Relaxed surfaces of SmZr2N3 (P-3m1)

Miller indices refer to the conventional cell with roughly a = 3.3 Å, c = 8.2 Å. A slab's termination, or an adsorbate's site, needn't be the most stable one. Unless it was free, the lattice is the bulk crystal's, which may come from another functional.

A (01-12) slab with OH added as an adsorbate (HN24OSm8Zr16), relaxed in RPBE with the first 24 atoms held:
50
Lattice="6.6906 0 0 0 10.1627 0 0 0 22.8604" pbc="T T F"
N 1.673 1.911 6.529
N 5.018 1.911 6.529
Sm 0 10.106 6.553
Sm 3.345 10.106 6.553
Zr 0 3.436 6.744
Zr 3.345 3.436 6.744
N 1.673 5.087 6.688
N 5.018 5.087 6.688
N 1.673 8.23 6.68
N 5.018 8.23 6.68
Zr 0 6.707 6.852
Zr 3.345 6.707 6.852
N 0 3.5 8.826
N 3.345 3.5 8.826
N 0 9.947 8.924
N 3.345 9.947 8.924
Sm 1.673 1.618 9.017
Sm 5.018 1.618 9.017
N 0 6.722 8.956
N 3.345 6.722 8.956
Zr 1.673 5.082 9.062
Zr 5.018 5.082 9.062
Zr 1.673 8.403 9.057
Zr 5.018 8.403 9.057
Zr 0 6.697 11.322
Zr 3.345 6.689 11.317
Zr 0 10.037 11.289
Zr 3.345 10.038 11.287
Sm 0 3.358 11.363
Sm 3.345 3.364 11.372
N 1.674 8.397 11.409
N 5.016 8.397 11.409
N 1.675 1.45 11.531
N 5.015 1.45 11.531
N 1.677 5.179 11.469
N 5.013 5.179 11.469
Zr 1.674 8.41 13.505
Zr 5.017 8.41 13.505
Zr 1.667 1.511 13.61
Zr 5.024 1.511 13.61
N 0 6.938 13.564
N 3.345 6.88 13.705
N 0 10.023 13.657
N 3.345 10.026 13.653
N 0 2.959 13.759
N 3.345 3.052 13.856
Sm 1.622 5.016 14.01
Sm 5.067 5.018 14.009
O 0 5.124 15.797
H 0 4.32 16.344

A (01-12) slab with OH added as an adsorbate (HN24OSm8Zr16), relaxed in RPBE with the first 24 atoms held:
50
Lattice="6.6906 0 0 0 10.1627 0 0 0 22.8604" pbc="T T F"
N 1.673 1.911 6.529
N 5.018 1.911 6.529
Sm 0 10.106 6.553
Sm 3.345 10.106 6.553
Zr 0 3.436 6.744
Zr 3.345 3.436 6.744
N 1.673 5.087 6.688
N 5.018 5.087 6.688
N 1.673 8.23 6.68
N 5.018 8.23 6.68
Zr 0 6.707 6.852
Zr 3.345 6.707 6.852
N 0 3.5 8.826
N 3.345 3.5 8.826
N 0 9.947 8.924
N 3.345 9.947 8.924
Sm 1.673 1.618 9.017
Sm 5.018 1.618 9.017
N 0 6.722 8.956
N 3.345 6.722 8.956
Zr 1.673 5.082 9.062
Zr 5.018 5.082 9.062
Zr 1.673 8.403 9.057
Zr 5.018 8.403 9.057
Sm 0 3.339 11.34
Sm 3.345 3.338 11.34
Zr 3.367 6.734 11.329
Zr 6.668 6.736 11.326
Zr 3.372 10.012 11.312
Zr 6.668 10.015 11.311
N 1.673 5.179 11.434
N 5.018 5.172 11.45
N 1.674 8.397 11.419
N 5.018 8.397 11.44
N 1.674 1.443 11.537
N 5.018 1.447 11.54
Zr 1.674 8.405 13.516
Zr 1.673 1.516 13.606
Zr 5.02 1.527 13.62
N 0.018 6.876 13.629
N 3.324 6.872 13.625
N 0.016 10.039 13.631
N 3.336 10.035 13.647
N 6.687 3.048 13.826
N 3.35 3.05 13.826
Sm 1.671 5.008 13.8
Sm 5.017 5.009 13.826
Zr 5.025 8.406 13.832
O 5.061 8.328 15.874
H 4.408 8.598 16.532
